Relaxed surfaces of ErH2 (Fm-3m)

Miller indices refer to the conventional cell with roughly a = 5.1 Å. A slab's termination, or an adsorbate's site, needn't be the most stable one. Unless it was free, the lattice is the bulk crystal's, which may come from another functional.

A (111) slab (5 Er and 10 H atoms), relaxed in r2SCAN:
15
Lattice="3.6047 0 0 -1.8024 3.1218 0 0 0 28.5247" pbc="T T F"
H 1.802 1.041 7.537
Er 0 0 8.479
H 0 2.081 9.08
H 0 0 10.588
Er 0 2.081 11.311
H 1.802 1.041 12.067
H 0 2.081 13.517
Er 1.802 1.041 14.262
H 0 0 15.007
H 1.802 1.041 16.457
Er 0 0 17.214
H 0 2.081 17.937
H 0 0 19.445
Er 0 2.081 20.045
H 1.802 1.041 20.988

A (221) slab (12 Er and 24 H atoms), relaxed in r2SCAN:
36
Lattice="3.6047 0 0 0 10.8142 0 0 0 25.4758" pbc="T T F"
H 1.802 1.301 7.523
Er 0 0.115 8.23
H 1.802 9.681 8.343
H 0 4.23 8.401
Er 1.802 2.996 9.038
H 1.802 7.106 9.268
H 0 1.858 9.351
Er 0 5.967 9.866
H 1.802 4.797 10.216
H 0 10.183 10.17
Er 1.802 8.999 10.531
H 0 7.829 10.979
H 1.802 2.409 11.081
Er 0 1.21 11.487
H 0 5.404 11.897
H 1.802 10.794 11.894
Er 1.802 4.196 12.348
H 1.802 8.447 12.674
H 0 2.968 12.802
Er 0 7.219 13.128
H 0 0.621 13.581
H 1.802 6.011 13.579
Er 1.802 10.205 13.989
H 0 9.006 14.395
H 1.802 3.586 14.497
Er 0 2.416 14.945
H 1.802 1.232 15.306
H 0 6.618 15.26
Er 1.802 5.449 15.609
H 1.802 9.557 16.125
H 0 4.309 16.208
Er 0 8.419 16.438
H 0 1.734 17.133
H 1.802 7.185 17.074
Er 1.802 0.486 17.246
H 0 10.114 17.952

A (331) slab (10 Er and 20 H atoms), relaxed in r2SCAN:
30
Lattice="3.6047 0 0 1.8024 7.8564 0 0 0 26.3906" pbc="T T F"
H 1.802 1.322 7.53
Er 3.604 0.07 8.121
H 3.604 6.679 8.106
H 3.605 4.058 8.75
Er 1.802 2.872 9.207
H 3.604 1.679 9.416
H 1.802 6.992 9.974
Er 3.604 5.782 10.216
H 1.802 4.576 10.532
H 1.802 2.078 11.172
Er 3.605 0.82 11.462
H 3.605 7.413 11.755
H 3.604 4.983 12.3
Er 1.802 3.732 12.603
H 3.605 2.485 12.906
H 1.802 7.852 13.485
Er 3.605 6.606 13.788
H 1.803 5.355 14.091
H 1.802 2.924 14.635
Er 3.605 1.661 14.929
H 1.802 0.403 15.219
H 3.605 5.761 15.858
Er 1.803 4.555 16.175
H 3.605 3.345 16.417
H 3.605 0.802 16.974
Er 3.605 7.465 17.183
H 1.803 6.28 17.641
Er 3.605 2.411 18.269
H 1.803 3.658 18.284
H 1.803 1.159 18.861

A (110) slab (18 Er and 36 H atoms), relaxed in r2SCAN:
54
Lattice="3.6047 0 0 0 10.1958 0 0 0 31.5014" pbc="T T F"
H 1.802 1.315 7.558
H 1.802 8.878 7.562
Er 0 0 7.855
H 0 3.744 9.376
H 0 6.451 9.373
H 0 1.281 9.467
Er 1.802 2.475 9.532
Er 1.802 7.721 9.536
H 0 8.914 9.467
H 1.802 3.845 11.202
Er 0 5.095 11.204
H 1.802 6.348 11.204
Er 0 0.002 11.293
H 1.802 1.284 11.281
H 1.802 8.914 11.282
Er 1.802 2.567 13.044
H 0 3.841 13.032
H 0 6.353 13.034
Er 1.802 7.629 13.04
H 0 1.282 13.066
H 0 8.915 13.069
Er 0 0.006 14.848
Er 0 5.091 14.839
H 1.802 8.915 14.845
H 1.802 1.285 14.851
H 1.802 3.823 14.855
H 1.802 6.368 14.851
H 0 3.824 16.646
H 0 1.279 16.65
Er 1.802 2.555 16.662
H 0 6.362 16.651
Er 1.802 7.641 16.654
H 0 8.927 16.656
H 1.802 6.365 18.435
H 1.802 8.928 18.433
Er 0 0.018 18.462
H 1.802 1.294 18.467
H 1.802 3.806 18.469
Er 0 5.08 18.458
H 0 6.363 20.221
Er 1.802 7.645 20.209
H 0 8.928 20.219
H 0 1.299 20.297
Er 1.802 2.551 20.298
H 0 3.802 20.3
Er 0 5.172 21.969
H 1.802 6.366 22.034
H 1.802 8.929 22.034
Er 0 10.122 21.965
H 1.802 1.196 22.129
H 1.802 3.903 22.125
Er 1.802 7.647 23.646
H 0 6.332 23.944
H 0 8.964 23.94

A (110) slab (9 Er and 18 H atoms), relaxed in r2SCAN:
27
Lattice="3.6047 0 0 0 5.0979 0 0 0 29.699" pbc="T T F"
H 1.802 1.232 7.555
H 1.802 3.866 7.555
Er 0 0 7.838
H 0 1.31 9.45
Er 1.802 2.549 9.403
H 0 3.788 9.45
H 1.802 1.292 11.247
H 1.802 3.805 11.247
Er 0 0 11.251
H 0 1.273 13.042
Er 1.802 2.549 13.041
H 0 3.824 13.042
Er 0 0 14.849
H 1.802 1.274 14.849
H 1.802 3.824 14.849
H 0 1.273 16.657
Er 1.802 2.549 16.658
H 0 3.824 16.657
Er 0 0 18.448
H 1.802 1.292 18.452
H 1.802 3.805 18.452
H 0 1.31 20.249
H 0 3.788 20.249
Er 1.802 2.549 20.296
Er 0 0 21.861
H 1.802 1.232 22.144
H 1.802 3.866 22.144
